Relaxed structures from a DFT study of the etch step (*O)SiF3 + HF(g) → *OH + SiF4(g) (HF breaking the last Si-O back bond, with a neighbouring group of the surface as the proton's relay; once the site has reacted with 2 HF) on α-cristobalite SiO2(101) with 4.9 single silanols per nm²

They can include metastable forms and reference structures, such as a clean host or a free molecule. Learned potentials proposed many of the starting structures, and made any amorphous part.

A slab (H18O63Si31), relaxed in r2SCAN+rVV10 with the first 40 atoms held:
112
Lattice="12.8567 0 0 -2.0524 12.6918 0 0 0 25" pbc="T T F"
H 7.08 2.814 6
H 3.353 5.987 6
H -0.375 9.16 6
H 8.755 12.333 6
H 1.73 0.184 6.474
H 10.859 3.357 6.474
H 7.132 6.53 6.474
H 3.405 9.703 6.474
O 5.86 1.102 7.332
O 2.133 4.275 7.332
O 11.262 7.448 7.332
O 7.535 10.621 7.332
Si 6.589 2.542 7.355
Si 2.862 5.715 7.355
Si -0.866 8.888 7.355
Si 8.264 12.061 7.355
Si 2.254 0.295 7.843
O 9.267 0.518 7.774
Si 11.383 3.467 7.843
O 5.539 3.691 7.774
Si 7.656 6.64 7.843
O 1.812 6.864 7.774
Si 3.929 9.813 7.843
O 10.941 10.037 7.774
O 0 2.816 7.898
O 9.129 5.989 7.898
O 5.402 9.162 7.898
O 1.675 12.335 7.898
Si 5.232 0.017 8.345
O 2.383 1.84 8.29
Si 1.505 3.19 8.345
O 11.512 5.013 8.29
Si 10.634 6.363 8.345
O 7.785 8.186 8.29
Si 6.907 9.536 8.345
O 4.058 11.358 8.29
O 7.806 2.577 8.414
O 4.078 5.75 8.414
O 0.351 8.923 8.414
O 9.481 12.096 8.414
Si 9.109 1.723 8.849
Si 5.373 4.891 8.847
Si 10.776 11.238 8.848
O 10.407 2.682 8.862
O 6.68 5.842 8.866
Si 1.651 8.066 8.851
O 2.954 9.022 8.866
O -0.772 12.186 8.865
O 5.279 0.625 9.844
O 1.524 3.836 9.821
O 10.672 6.968 9.84
O 6.914 10.147 9.842
O 5.135 4.295 10.326
O 10.536 10.659 10.335
O 8.948 1.166 10.351
O 1.462 7.503 10.351
O 0.106 2.138 11.228
Si 4.569 0.443 11.281
Si 0.862 3.572 11.264
O 9.18 5.334 11.268
Si 10.018 6.723 11.29
O 5.561 8.38 11.275
Si 6.287 9.825 11.291
O 1.782 11.686 11.313
O 3.454 1.61 11.472
O -0.17 4.763 11.609
O 9.016 7.945 11.611
O 5.235 11.015 11.665
Si 9.419 1.367 11.887
Si 5.643 4.423 11.853
Si 1.947 7.687 11.885
Si 11.065 10.838 11.851
O 7.122 3.784 11.987
O -0.323 10.178 11.982
O 10.89 0.744 12.118
O 3.415 7.054 12.097
H 4.412 10.782 12.107
O -1.645 12.398 12.248
O 9.52 2.923 12.326
Si 8.624 4.265 12.343
O 5.771 5.966 12.303
O 2.071 9.254 12.294
Si 12.443 1.095 12.363
O 2.019 3.604 12.395
O 11.161 6.711 12.431
Si 4.966 7.361 12.4
O 7.466 9.911 12.392
Si 1.186 10.609 12.356
O 5.566 0.541 12.542
H 6.493 0.834 12.523
H 6.03 12.415 12.553
Si 3.306 2.672 12.692
O 8.312 0.634 12.82
O 4.621 3.611 12.804
Si -0.349 5.875 12.782
O 0.886 6.921 12.825
Si 8.787 9.057 12.765
O 10.052 10.064 12.845
O -0.194 1.774 13.828
O 8.722 5.027 13.784
O 1.287 11.318 13.821
O 5.116 8.027 13.868
H 0.72 1.776 14.149
O 2.954 1.9 14.082
H 3.407 1.063 14.237
O -0.484 5.17 14.229
H 6.007 8.158 14.212
O 8.469 8.331 14.184
H -0.53 4.209 14.254
H 8.817 7.44 14.302
H 8.658 4.494 14.58
H 1.087 10.782 14.592
